Relaxed structures from a DFT study of Al on Si's site next to C on Si's site in SiO2 (P3221)

They can include metastable forms, forms that only their symmetry keeps from distorting, and reference structures, such as a clean host or a free molecule. Many lattices were held, and may come from another functional. Learned potentials proposed many of the starting structures, and made any amorphous part.

A supercell with the defect (1 Al, 1 C, 96 O and 46 Si atoms, charge +1, net moment 2 μB), relaxed in HSE06:
144
Lattice="-12.2981 4.2602 0 -2.4596 -12.7805 0 7.3788 4.2602 10.8321" pbc="T T T"
Si -8.556 -6.283 0.003
Si -3.542 -6.189 0.021
Si -10.967 -1.995 0.012
Si -1.128 -1.951 0.038
O -4.679 -10.286 0.607
O -7.076 -6.092 0.614
O -9.504 -1.785 0.631
O -4.617 -1.748 0.628
O -7.115 2.532 0.636
O -2.145 -5.948 0.747
O -11.991 2.573 0.709
O -11.984 -5.869 0.764
O -4.614 -6.884 0.99
O -2.239 -11.013 1.084
O -9.549 1.743 1.149
O -4.665 1.744 1.103
O -9.542 -6.743 1.188
O -11.981 -2.45 1.183
O -7.057 -2.529 1.158
O -2.151 -2.457 1.174
Si -6.036 -6.588 1.736
Si -3.739 -10.775 1.797
Si -8.511 -2.281 1.803
Si -3.62 -2.244 1.793
Si -10.976 2.013 1.835
Si -6.105 2.016 1.781
Si -10.985 -6.482 1.859
Si -1.109 -6.477 1.875
O -4.098 -3.646 2.417
O -6.606 0.64 2.449
O -11.51 -7.883 2.468
O -6.516 -7.949 2.452
O -1.623 -7.882 2.467
O -9.045 -3.651 2.459
O 0.776 -3.627 2.461
O -1.76 0.644 2.465
O -3.458 -9.657 2.895
O -5.899 -5.45 2.867
O -5.996 3.14 2.934
O -8.45 -1.154 2.953
O 1.43 -1.161 3.02
O -3.596 -1.141 2.974
O -10.877 -5.432 3.08
O -1.062 -5.388 3.051
Si -7.52 -8.51 3.592
Si -2.559 -8.512 3.614
Si -5.03 -4.289 3.564
Si -9.963 -4.244 3.647
Si -7.519 -0.016 3.604
Si -2.684 0 3.637
Si -9.935 4.25 3.648
Si -0.13 -4.22 3.655
O -3.551 -7.413 4.231
O -8.437 -7.328 4.19
O -5.982 -3.167 4.219
O -10.921 -3.093 4.248
O -1.067 -3.079 4.286
O -8.458 1.105 4.276
O -3.618 1.14 4.28
O 1.406 1.11 4.301
O -4.107 -4.905 4.733
O -1.665 -9.168 4.77
O -9.017 -4.827 4.822
O 0.81 -4.839 4.81
O -6.581 -0.659 4.752
O -1.722 -0.594 4.778
O -8.982 3.62 4.796
O -4.205 3.63 4.808
Si -8.525 -6.252 5.394
Si -3.608 -6.283 5.392
Si 1.293 -6.247 5.417
Si -6.065 -2.049 5.381
Si -1.174 -1.957 5.438
Si -8.57 2.204 5.443
Si 1.303 2.24 5.446
Si -3.667 2.256 5.446
O -2.146 -6.066 6.021
O -7.068 -6.048 6.04
O -9.53 -1.78 6.044
O -4.632 -1.782 6.063
O 0.263 -1.665 6.096
O -2.204 2.493 6.067
O 2.741 2.507 6.113
O -7.151 2.348 6.2
O -7.079 -2.562 6.533
O -7.084 5.988 6.527
O -4.61 -6.771 6.555
O 0.304 -6.756 6.583
O -2.168 -2.47 6.597
O 2.675 -2.543 6.553
O -4.654 1.742 6.633
O 0.261 1.759 6.579
Si -6.062 -6.527 7.201
Si -1.167 -6.544 7.209
Si -8.539 -2.37 7.158
Si -3.629 -2.265 7.233
Si 1.249 -2.247 7.229
Si -1.189 2.006 7.229
Si 3.78 1.966 7.218
Si -6.066 2.044 7.317
O -9.022 -3.74 7.84
O 0.693 -3.623 7.844
O 3.259 0.575 7.844
O -1.676 -7.925 7.858
O -4.114 -3.665 7.859
O -1.716 0.628 7.877
O -4.111 4.873 7.86
O -6.432 0.648 8.205
O 3.688 -5.464 8.343
O -6.015 -5.408 8.357
O -1.142 -5.418 8.363
O 1.394 -1.173 8.424
O -3.587 -1.144 8.404
O 3.882 3.043 8.417
O -1.117 3.132 8.381
O -6.009 3.186 8.434
Si 2.324 -8.558 9.025
Si -0.222 -4.266 9.004
Si -5.108 -4.245 8.998
Si -2.628 -0.011 9.043
Si 2.316 0.001 9.019
Si -0.168 4.266 9.023
Si -5.022 4.309 9.058
C -7.082 0.547 9.315
O -6.047 -3.043 9.519
O 4.235 -2.901 9.525
O 1.372 -7.4 9.614
O -1.088 5.43 9.648
O -1.16 -3.15 9.68
O -3.576 1.117 9.705
O 1.392 1.148 9.654
O -5.939 5.454 9.708
O 0.747 -4.892 10.136
O -4.218 -4.861 10.202
O -1.672 -0.635 10.181
O 3.266 -0.601 10.189
O -6.745 -0.289 10.183
O -4.092 3.648 10.192
O 0.754 3.635 10.189
O 5.724 3.688 10.223
Al -6.005 -1.822 10.689
Si 1.242 -6.281 10.766
Si 1.303 2.261 10.823
Si -1.189 6.541 10.816
